Relaxed structures: GaAs0.375Sb0.625/In0.25Al0.125Ga0.625As0.5Sb0.5 on InP(001)

Each layer is strained to the substrate's lattice, and an alloy is one quasirandom cell.

Bulk In0.25Al0.125Ga0.625As0.5Sb0.5, strained in its (001) plane (2 Al, 8 As, 10 Ga, 4 In and 8 Sb atoms), relaxed in r2SCAN+rVV10:
32
Lattice="8.3226 0 0 0 8.3226 0 0 0 12.1749" pbc="T T T"
Ga 4.17 0.074 0.631
Ga 4.089 4.109 0.741
In 8.296 8.269 0.736
Ga 0.121 4.224 0.838
As 2.135 4.214 2.252
Sb 6.232 4.214 2.27
Sb 2.195 8.27 2.327
Sb 6.108 8.272 2.365
Ga 2.199 6.119 3.814
In 2.098 2.199 3.931
Ga 6.099 6.21 3.923
In 6.239 2.11 4.062
Sb 0.009 6.214 5.328
As 4.127 6.184 5.373
As 0.05 2.119 5.566
As 4.123 2.107 5.571
Ga 4.09 8.264 6.785
Al 0.103 0.057 6.875
Ga 4.157 4.194 6.869
Ga 8.307 4.131 6.959
As 2.112 4.232 8.241
As 6.185 4.135 8.311
As 2.123 8.247 8.255
Sb 6.216 0.007 8.356
Ga 2.117 6.225 9.652
In 2.184 2.092 9.769
Ga 6.215 6.105 9.759
Al 6.099 2.213 9.876
Sb 0.041 6.124 11.221
Sb 4.132 6.216 11.322
As 4.205 2.127 11.445
Sb 8.26 2.208 11.374

A superlattice of the two layers (2 Al, 23 As, 39 Ga, 7 In and 25 Sb atoms), relaxed in r2SCAN:
96
Lattice="8.3226 0 0 0 8.3226 0 0 0 36.2097" pbc="T T T"
Ga 0.137 0.029 0.843
Ga 4.053 4.161 0.822
Ga 4.043 8.315 0.756
Ga 0.116 4.135 0.881
Sb 6.224 -0.001 2.246
As 2.118 0.001 2.306
As 2.107 4.158 2.33
Sb 6.225 4.161 2.296
Ga 2.105 2.077 3.732
Ga 2.148 6.245 3.688
Ga 6.228 2.07 3.847
Ga 6.15 6.254 3.817
As 0.022 2.076 5.164
As 4.144 2.077 5.186
Sb 0.016 6.247 5.244
As 4.125 6.246 5.186
Ga 4.148 0.003 6.565
Ga 4.15 4.159 6.563
Ga 0.009 0.132 6.671
Ga 0.009 4.031 6.668
Sb 2.111 0.044 8.193
Sb 6.209 0.04 8.2
Sb 2.113 4.12 8.2
Sb 6.209 4.124 8.204
Ga 6.249 6.247 9.744
Ga 2.077 6.25 9.697
Ga 2.185 2.075 9.819
Ga 6.127 2.078 9.854
Sb 0.022 2.079 11.314
As 4.129 2.067 11.299
Sb 0.032 6.253 11.314
Sb 4.136 6.257 11.293
Ga 4.072 4.051 12.739
Ga 4.092 0.113 12.802
Ga 0.098 0.009 12.913
Ga 0.107 4.163 12.886
As 2.131 0.045 14.308
As 2.147 4.13 14.267
Sb 6.193 4.124 14.274
Sb 6.22 0.05 14.369
Ga 2.211 6.234 15.615
Ga 2.098 2.107 15.748
Ga 6.079 6.207 15.811
Ga 6.244 2.137 15.959
Sb 0.04 6.151 17.087
As 0.069 2.207 17.216
As 4.086 6.226 17.232
As 4.107 2.104 17.251
Ga 4.107 0.004 18.586
In 0.016 0.06 18.686
Ga 0.126 4.139 18.746
Ga 4.059 4.162 18.666
As 2.121 4.209 20.199
Sb 6.228 4.184 20.176
Sb 2.188 8.257 20.332
Sb 6.105 8.275 20.267
Ga 2.179 6.097 21.784
Ga 6.125 6.199 21.827
In 2.116 2.205 21.895
In 6.217 2.097 21.997
As 4.147 6.175 23.3
Sb 8.321 6.205 23.292
As 0.039 2.117 23.502
As 4.129 2.107 23.541
Ga 4.097 8.253 24.736
Al 0.101 0.06 24.824
Ga 4.165 4.2 24.826
Ga 8.304 4.12 24.917
As 2.115 4.23 26.201
As 2.123 8.243 26.206
Sb 6.219 0.007 26.314
As 6.188 4.131 26.272
Ga 2.12 6.226 27.617
In 2.184 2.086 27.736
Ga 6.221 6.101 27.714
Al 6.105 2.214 27.835
Sb 0.039 6.121 29.182
Sb 4.145 6.217 29.285
As 4.217 2.132 29.407
Sb 8.255 2.203 29.352
Ga 4.2 0.08 30.767
Ga 4.097 4.111 30.889
In 8.268 8.257 30.884
Ga 0.117 4.23 30.984
As 2.136 4.215 32.391
Sb 6.234 4.225 32.444
Sb 2.201 8.262 32.421
Sb 6.103 8.259 32.554
Ga 2.219 6.139 33.934
In 2.077 2.171 34.036
Ga 6.081 6.201 34.141
In 6.258 2.114 34.237
Sb 0.059 6.224 35.473
As 4.073 6.194 35.572
As 0.082 2.099 35.727
As 4.091 2.109 35.687
